Relaxed crystal structures

Cs2PtBr6 (Fm-3m), relaxed in r2SCAN+rVV10:
{"group": "Fm-3m", "cell": {"a": 10.588}, "sites": [["Cs", "8c", 0.25, 0.25, 0.25], ["Pt", "4a", 0, 0, 0], ["Br", "24e", 0.2352, 0, 0]]}

Cs2NiBr6 (Fm-3m), relaxed in r2SCAN+rVV10:
{"group": "Fm-3m", "cell": {"a": 10.461}, "sites": [["Cs", "8c", 0.25, 0.25, 0.25], ["Ni", "4a", 0, 0, 0], ["Br", "24e", 0.2299, 0, 0]]}

Na2PdBr6 (P-31m), relaxed in r2SCAN+rVV10:
{"group": "P-31m", "cell": {"a": 6.698, "c": 6.322}, "sites": [["Na", "2d", "1/3", "2/3", 0.5], ["Pd", "1a", 0, 0, 0], ["Br", "6k", 0.3087, 0, 0.2193]]}

Na2PdBr6 (P-31m), relaxed in r2SCAN+rVV10:
{"group": "P-31m", "cell": {"a": 6.962, "c": 6.33}, "sites": [["Na", "2c", "1/3", "2/3", 0], ["Pd", "1a", 0, 0, 0], ["Br", "6k", 0.2885, 0, 0.2335]]}

Cs2PdBr6 (I4/mmm), relaxed in r2SCAN+rVV10:
{"group": "I4/mmm", "cell": {"a": 8.385, "c": 8.274}, "sites": [["Cs", "4d", 0, 0.5, 0.25], ["Pd", "2a", 0, 0, 0], ["Br", "8h", 0.2072, 0.2072, 0], ["Br", "4e", 0, 0, 0.3457]]}

K2PdBr6 (I4/m), relaxed in r2SCAN+rVV10:
{"group": "I4/m", "cell": {"a": 6.998, "c": 10.686}, "sites": [["K", "4d", 0, 0.5, 0.25], ["Pd", "2a", 0, 0, 0], ["Br", "8h", 0.2899, 0.2052, 0], ["Br", "4e", 0, 0, 0.2327]]}

K2PtBr6 (I4/m), relaxed in r2SCAN+rVV10:
{"group": "I4/m", "cell": {"a": 7.057, "c": 10.649}, "sites": [["K", "4d", 0, 0.5, 0.25], ["Pt", "2a", 0, 0, 0], ["Br", "8h", 0.2868, 0.2041, 0], ["Br", "4e", 0, 0, 0.2332]]}

Rb2TeBr6 (I4/m), relaxed in r2SCAN+rVV10:
{"group": "I4/m", "cell": {"a": 7.484, "c": 10.95}, "sites": [["Rb", "4d", 0, 0.5, 0.25], ["Te", "2a", 0, 0, 0], ["Br", "8h", 0.287, 0.2204, 0], ["Br", "4e", 0, 0, 0.248]]}

Rb2PbBr6 (I4/m), relaxed in r2SCAN+rVV10:
{"group": "I4/m", "cell": {"a": 7.389, "c": 11.183}, "sites": [["Rb", "4d", 0, 0.5, 0.25], ["Pb", "2a", 0, 0, 0], ["Br", "8h", 0.2966, 0.2145, 0], ["Br", "4e", 0, 0, 0.2443]]}

Rb2PbBr6 (I4/m), relaxed in r2SCAN:
{"group": "I4/m", "cell": {"a": 7.532, "c": 11.325}, "sites": [["Rb", "4d", 0, 0.5, 0.25], ["Pb", "2a", 0, 0, 0], ["Br", "8h", 0.2924, 0.2107, 0], ["Br", "4e", 0, 0, 0.2417]]}

K2GeBr6 (I4/m), relaxed in r2SCAN+rVV10:
{"group": "I4/m", "cell": {"a": 7.078, "c": 10.726}, "sites": [["K", "4d", 0, 0.5, 0.25], ["Ge", "2a", 0, 0, 0], ["Br", "8h", 0.2867, 0.2019, 0], ["Br", "4e", 0, 0, 0.234]]}

K2PtBr6 (I4/m), relaxed in r2SCAN:
{"group": "I4/m", "cell": {"a": 7.185, "c": 10.783}, "sites": [["K", "4d", 0, 0.5, 0.25], ["Pt", "2a", 0, 0, 0], ["Br", "8h", 0.2823, 0.2007, 0], ["Br", "4e", 0, 0, 0.2307]]}
